Relaxed structures: Al0.3125Ga0.6875As/AlAs0.9375P0.0625 on AlAs0.9375P0.0625(001)

Each layer is strained to the substrate's lattice, and an alloy is one quasirandom cell.

Bulk Al0.3125Ga0.6875As, strained in its (001) plane (5 Al, 16 As and 11 Ga atoms), relaxed in r2SCAN+rVV10:
32
Lattice="7.9946 0 0 0 7.9946 0 0 0 11.3138" pbc="T T T"
Al 4 -0.001 0.712
Ga 3.998 3.999 0.707
Al 7.991 3.999 0.702
Al 7.993 7.993 0.707
As 1.998 0 2.12
As 5.997 0 2.123
As 1.996 3.997 2.12
As 5.998 3.996 2.122
Ga 2 1.999 3.542
Al 5.994 1.998 3.538
Ga 2.001 5.996 3.538
Ga 5.995 5.995 3.537
As -0.001 5.995 4.95
As 3.999 1.999 4.953
As 7.993 2 4.951
As 3.999 5.996 4.951
Ga 0.002 3.999 6.364
Ga 3.995 3.999 6.364
Ga 0.002 7.993 6.364
Ga 3.995 7.993 6.364
As 2 0.001 7.779
As 5.995 -0.001 7.777
As 1.999 3.997 7.777
As 5.996 3.997 7.775
Al 1.998 2.001 9.191
Ga 5.995 2 9.191
Ga 1.999 5.994 9.186
Ga 5.996 5.994 9.19
As 0.002 1.998 10.608
As 3.995 1.996 10.607
As 0.002 5.997 10.606
As 3.996 5.998 10.606

A superlattice of the two layers (33 Al, 47 As, 15 Ga and 1 P atoms), relaxed in r2SCAN:
96
Lattice="7.9946 0 0 0 7.9946 0 0 0 33.9266" pbc="T T T"
Al 0 0.004 0.701
Ga 3.997 3.998 0.709
Al 7.993 3.994 0.696
Al 3.998 7.993 0.712
As 1.997 0.002 2.117
As 5.999 0.004 2.118
As 1.993 3.995 2.118
As 6.001 3.993 2.119
Ga 2 1.999 3.539
Al 5.995 1.998 3.536
Ga 1.999 5.996 3.533
Ga 5.996 5.995 3.532
As 3.999 1.999 4.949
As 7.993 2 4.949
As 0 5.995 4.947
As 3.998 5.996 4.946
Ga 0.002 3.999 6.362
Ga 3.996 3.999 6.361
Ga 0.002 7.993 6.362
Ga 3.996 7.993 6.361
As 2 0.001 7.777
As 5.995 -0.001 7.775
As 1.999 3.996 7.776
As 5.996 3.998 7.774
Al 1.998 2 9.189
Ga 5.995 2 9.189
Ga 1.999 5.995 9.185
Ga 5.996 5.994 9.188
As 0.002 1.998 10.605
As 3.995 1.996 10.605
As 0.002 5.997 10.605
As 3.996 5.999 10.605
Al 7.992 -0.001 12.018
Ga 3.998 3.999 12.018
Al 7.991 3.999 12.013
Al 4 7.993 12.023
As 1.998 0 13.429
As 5.997 0.001 13.433
As 1.995 3.997 13.429
As 5.998 3.995 13.433
Ga 2.001 1.999 14.849
Al 5.993 1.998 14.849
Ga 1.999 5.996 14.847
Ga 5.996 5.994 14.847
As 3.999 1.999 16.268
As 7.991 2 16.263
As 0.001 5.995 16.268
As 3.997 5.996 16.269
Al 0.002 0.003 17.677
Al 3.995 0.001 17.681
Al 0.002 3.995 17.679
Al 3.995 3.996 17.681
As 1.996 0.001 19.097
As 5.998 0.002 19.095
As 1.997 3.996 19.098
As 5.998 3.995 19.095
Al 1.995 1.999 20.517
Al 6 1.999 20.517
Al 1.997 5.996 20.511
Al 5.997 5.996 20.509
As 0 1.999 21.946
As 3.998 1.999 21.927
As 0 5.996 21.928
As 3.998 5.996 21.923
Al 3.998 3.998 23.34
Al 3.998 7.993 23.34
Al 0 4.008 23.356
Al 0 7.984 23.356
As 2.007 4.007 24.764
As 5.988 4.007 24.764
As 2.007 7.985 24.764
As 5.988 7.985 24.764
Al 2.002 1.999 26.162
Al 5.993 1.999 26.162
Al 2.042 5.996 26.199
Al 5.953 5.996 26.199
As 0 1.998 27.573
As 3.997 1.999 27.576
As 0 5.996 27.57
P 3.997 5.996 27.572
Al 3.998 4.041 28.946
Al 3.997 7.951 28.946
Al 0 4 28.983
Al 0 7.992 28.985
As 2.009 4.005 30.381
As 5.986 4.006 30.381
As 2.01 7.987 30.382
As 5.985 7.986 30.382
Al 2.01 2 31.79
Al 5.985 2 31.79
Al 1.999 5.994 31.805
Al 5.996 5.995 31.806
As 0 1.998 33.198
As 3.997 1.995 33.218
As 0.001 5.997 33.218
As 3.997 5.999 33.22
